Relaxed crystal structures

CaSe2 (Pa-3), relaxed in r2SCAN:
{"group": "Pa-3", "cell": {"a": 6.981}, "sites": [["Ca", "4a", 0, 0, 0], ["Se", "8c", 0.4014, 0.4014, 0.4014]]}
